Relaxed structures: Im-3m Na(110) on P4/mmm NbIr(101)

7 cells of Na(110) on 6 of NbIr(101), with [1-10] along [010]; the film is strained by −1.7% and −3.6% in the plane and +2.0% along its normal. The learned potential PET-MAD placed the film on the substrate, for up to three pairs of terminations. DFT then relaxed up to 6 Å on each side of the interface, with the rest of the substrate held and the rest of the film rigid, and the same atoms of each slab alone.

The interface (Ir36Na28Nb36), relaxed in r2SCAN+rVV10:
100
Lattice="-5.7058 0 0 -2.8529 -14.3923 0 0 0 38.4" pbc="T T F"
Nb -5.705 -14.018 7.569
Nb -2.852 -14.018 7.569
Nb -5.705 -9.221 7.569
Nb -2.852 -9.221 7.569
Nb -5.705 -4.423 7.569
Nb -2.852 -4.423 7.569
Ir -7.128 -11.62 7.761
Ir -4.275 -11.62 7.761
Ir -4.275 -6.823 7.761
Ir -1.422 -6.823 7.761
Ir -4.275 -2.025 7.761
Ir -1.422 -2.025 7.761
Ir -7.132 -13.939 9.789
Ir -4.279 -13.939 9.789
Ir -7.132 -9.141 9.789
Ir -4.279 -9.141 9.789
Ir -4.279 -4.344 9.789
Ir -1.427 -4.344 9.789
Nb -5.707 -11.575 10.012
Nb -2.854 -11.575 10.012
Nb -5.707 -6.778 10.012
Nb -2.854 -6.778 10.012
Nb -5.707 -1.98 10.012
Nb -2.854 -1.98 10.012
Ir -7.132 -12.286 12.234
Ir -4.279 -12.286 12.234
Nb -5.706 -9.887 12.234
Nb -2.853 -9.887 12.234
Ir -7.132 -7.488 12.234
Ir -4.279 -7.488 12.234
Nb -5.706 -5.09 12.234
Nb -2.853 -5.09 12.234
Ir -4.279 -2.691 12.234
Ir -1.426 -2.691 12.234
Nb -5.706 -0.292 12.234
Nb -2.853 -0.292 12.234
Nb -5.706 -12.988 14.527
Nb -2.853 -12.988 14.527
Ir -7.132 -10.589 14.527
Ir -4.279 -10.589 14.527
Nb -5.706 -8.191 14.527
Nb -2.853 -8.191 14.527
Ir -4.279 -5.792 14.527
Ir -1.426 -5.792 14.527
Nb -5.706 -3.393 14.527
Nb -2.853 -3.393 14.527
Ir -4.279 -0.994 14.527
Ir -1.426 -0.994 14.527
Nb -5.709 -11.32 16.73
Nb -2.856 -11.312 16.728
Nb -5.708 -6.517 16.729
Nb -2.855 -6.516 16.748
Nb -5.707 -1.719 16.729
Nb -2.855 -1.725 16.749
Ir -7.13 -13.733 16.948
Ir -4.282 -13.733 16.947
Ir -7.136 -8.937 16.946
Ir -4.277 -8.937 16.947
Ir -4.281 -4.138 16.956
Ir -1.426 -4.138 16.955
Ir -7.134 -11.244 18.982
Ir -4.28 -11.243 18.982
Ir -4.295 -6.446 18.997
Ir -1.411 -6.447 18.992
Ir -4.296 -1.646 18.999
Ir -1.411 -1.645 18.994
Nb -5.708 -13.694 19.224
Nb -2.855 -13.606 19.199
Nb -5.708 -8.906 19.196
Nb -2.854 -8.817 19.227
Nb -5.709 -4.061 19.224
Nb -2.855 -4.06 19.227
Na -2.8 -6.196 21.646
Na -2.805 -1.909 21.643
Na -5.694 -11.789 21.707
Na -2.841 -10.722 21.71
Na -5.649 -7.52 21.904
Na -5.654 -0.543 21.932
Na -5.623 -4.02 22.372
Na -5.569 -14.279 24.711
Na -2.715 -8.184 24.709
Na -2.721 -4.032 24.801
Na -2.713 -12.296 24.945
Na -5.567 -10.159 24.932
Na -5.566 -6.125 25.21
Na -5.565 -1.935 25.221
Na -8.405 -14.31 28.074
Na -5.552 -12.254 28.074
Na -2.7 -10.198 28.074
Na -5.552 -8.142 28.074
Na -2.7 -6.086 28.074
Na -5.552 -4.03 28.074
Na -2.7 -1.974 28.074
Na -5.546 -14.31 31.02
Na -2.693 -12.254 31.02
Na -5.546 -10.198 31.02
Na -2.693 -8.142 31.02
Na -5.546 -6.085 31.02
Na -2.693 -4.03 31.02
Na -5.546 -1.973 31.02

The strained slab of Im-3m Na(110) alone (Na28), relaxed in r2SCAN+rVV10:
28
Lattice="-5.7058 0 0 -2.8529 -14.3923 0 0 0 22.4" pbc="T T F"
Na -8.381 -14.315 6.763
Na -5.528 -12.259 6.763
Na -2.675 -10.203 6.763
Na -5.528 -8.147 6.763
Na -2.675 -6.091 6.763
Na -5.528 -4.034 6.763
Na -2.675 -1.978 6.763
Na -5.535 -14.315 9.708
Na -2.682 -12.259 9.708
Na -5.535 -10.203 9.708
Na -2.682 -8.147 9.708
Na -5.535 -6.091 9.708
Na -2.682 -4.035 9.708
Na -5.535 -1.979 9.708
Na -8.388 -14.315 12.69
Na -5.535 -12.259 12.69
Na -2.683 -10.203 12.69
Na -5.535 -8.147 12.69
Na -2.683 -6.091 12.69
Na -5.535 -4.035 12.69
Na -2.683 -1.979 12.69
Na -5.529 -14.314 15.636
Na -2.676 -12.258 15.636
Na -5.529 -10.202 15.636
Na -2.676 -8.146 15.636
Na -5.529 -6.09 15.636
Na -2.676 -4.034 15.636
Na -5.529 -1.978 15.636
